Relaxed structures from a DFT study of the aqueous equilibrium [Ni(H2O)6]²⁺ + SO3²⁻ ⇌ [Ni(SO3)(H2O)5] + H2O; ligand, in any protonation state: sulfite

They can include metastable forms and fragments. Learned potentials proposed many of the starting structures.

A dissolved species (10 H, 1 Ni, 8 O and 1 S atoms, triplet), relaxed in B3LYP-D4 in a continuum of water:
20
pbc="F F F"
Ni 0.121 0.283 -0.051
O -1.71 -0.564 0.244
S -1.951 -2.104 0.371
O -1.008 -2.551 1.503
O -1.361 -2.694 -0.922
O 1.017 -0.92 1.408
O 0.608 -1.109 -1.532
O 1.983 1.245 -0.36
O -0.362 1.723 1.418
O -0.693 1.561 -1.531
H 0.296 -1.616 1.554
H 1.107 -0.449 2.251
H -0.096 -1.823 -1.387
H 1.462 -1.536 -1.365
H 1.917 2.028 -0.93
H 2.396 1.564 0.46
H -1.254 1.544 1.761
H -0.4 2.631 1.076
H -1.661 1.487 -1.542
H -0.414 1.299 -2.424

A dissolved species (8 H, 1 Ni, 7 O and 1 S atoms, triplet), relaxed in B3LYP-D4 in a continuum of water:
17
pbc="F F F"
Ni 0.169 0.045 -0.018
O -0.83 1.818 0.448
S -1.355 2.042 -1.012
O -0.374 1.069 -1.753
O -2.715 1.358 -1.063
O 0.56 -0.628 1.925
O 2.074 0.948 -0.01
O -1.687 -0.982 -0.119
O 1.088 -1.666 -0.802
H -0.102 -0.341 2.575
H 0.59 -1.596 2.004
H 2.309 1.326 0.854
H 2.105 1.694 -0.63
H -2.023 -1.232 0.757
H -2.289 -0.258 -0.443
H 1.933 -1.478 -1.243
H 0.546 -2.12 -1.469

A dissolved species (10 H, 1 Ni, 8 O and 1 S atoms, triplet), relaxed in B3LYP-D4 in a continuum of water:
20
pbc="F F F"
Ni 0.069 0.332 -0.135
O -1.75 -0.47 0.305
S -2.01 -2.002 0.485
O -0.994 -2.443 1.554
O -1.531 -2.632 -0.834
O 1.046 -0.848 1.293
O 0.443 -1.117 -1.596
O 1.907 1.27 -0.601
O -0.343 1.856 1.272
O -0.81 1.57 -1.609
H 0.325 -1.529 1.502
H 1.198 -0.36 2.118
H -0.268 -1.808 -1.393
H 1.294 -1.562 -1.461
H 1.861 2.24 -0.624
H 2.612 1.063 0.034
H 0.407 2.08 1.847
H -1.047 1.565 1.875
H -1.778 1.559 -1.529
H -0.632 1.235 -2.503

A dissolved species (10 H, 1 Ni, 8 O and 1 S atoms, triplet), relaxed in B3LYP-D4 in a continuum of water:
20
pbc="F F F"
Ni -0.292 0.084 0.089
O 1.49 0.957 -0.37
S 2.794 0.163 -0.707
O 2.392 -0.767 -1.866
O 3.01 -0.756 0.509
O -1.256 1.448 -1.205
O -0.531 1.459 1.68
O -0.103 -1.356 -1.419
O -2.216 -0.687 0.521
O 0.616 -1.27 1.404
H -1.85 1.025 -1.847
H -0.596 1.918 -1.741
H -1.217 2.124 1.509
H 0.289 1.968 1.791
H -0.647 -1.137 -2.191
H 0.857 -1.218 -1.708
H -2.675 -0.208 1.231
H -2.185 -1.61 0.822
H 0.526 -0.984 2.326
H 1.594 -1.152 1.17

A dissolved species (10 H, 1 Ni, 8 O and 1 S atoms, triplet), relaxed in B3LYP-D4 in a continuum of water:
20
pbc="F F F"
Ni 0.071 0.316 -0.139
O -1.747 -0.499 0.287
S -1.999 -2.03 0.477
O -0.998 -2.456 1.567
O -1.494 -2.67 -0.829
O 1.043 -0.864 1.292
O 0.44 -1.12 -1.613
O 1.924 1.24 -0.578
O -0.353 1.843 1.255
O -0.766 1.561 -1.632
H 0.321 -1.543 1.507
H 1.2 -0.373 2.113
H -0.253 -1.826 -1.399
H 1.304 -1.547 -1.503
H 1.855 2.193 -0.752
H 2.58 1.157 0.134
H 0.413 2.127 1.78
H -1.009 1.543 1.905
H -1.658 1.869 -1.403
H -0.873 1.081 -2.47

A dissolved species with 12 outer waters (34 H, 1 Ni, 20 O and 1 S atoms, triplet), relaxed in B3LYP-D4 in a continuum of water:
56
pbc="F F F"
Ni 1.272 0.09 -0.765
O -0.786 -0.328 -0.658
S -1.392 -1.779 -0.623
O -0.676 -2.433 0.58
O -0.815 -2.467 -1.857
O 1.486 -0.89 1.09
O 1.77 -1.7 -1.732
O 3.346 0.52 -0.711
O 0.926 1.99 0.048
O 1.08 0.913 -2.68
H 0.752 -1.553 1.003
H 1.215 -0.357 1.872
H 0.907 -2.171 -1.853
H 2.306 -2.265 -1.122
H 3.646 0.967 -1.517
H 3.516 1.157 0.027
H 1.692 2.239 0.616
H 0.128 1.988 0.629
H 0.554 1.726 -2.647
H 0.552 0.281 -3.251
O 0.86 -4.673 0.41
H 0.246 -3.897 0.454
H 0.715 -5.156 1.237
O -2.633 0.653 -4.497
H -2.483 1.098 -3.627
H -2.515 1.348 -5.162
O 3.116 -3.096 0.224
H 2.387 -3.75 0.356
H 2.859 -2.35 0.798
O 0.284 0.279 3.33
H -0.331 0.788 2.746
H -0.172 -0.588 3.451
O -1.308 1.412 1.449
H -1.346 0.72 0.752
H -2.209 1.815 1.515
O -0.346 -0.861 -4.084
H -1.172 -0.379 -4.323
H -0.602 -1.456 -3.342
O -2.142 1.608 -1.976
H -1.61 2.411 -1.874
H -1.631 0.892 -1.514
O -1.059 -2.138 3.269
H -1.996 -2.052 3.5
H -1.043 -2.243 2.285
O -4.639 1.947 -0.904
H -5.109 1.103 -0.981
H -3.754 1.79 -1.317
O -3.819 2.47 1.647
H -3.821 3.433 1.755
H -4.187 2.311 0.74
O 3.296 2.242 1.395
H 3.197 1.851 2.304
H 3.818 3.052 1.497
O 2.859 1.056 3.782
H 1.912 0.785 3.706
H 2.898 1.645 4.55
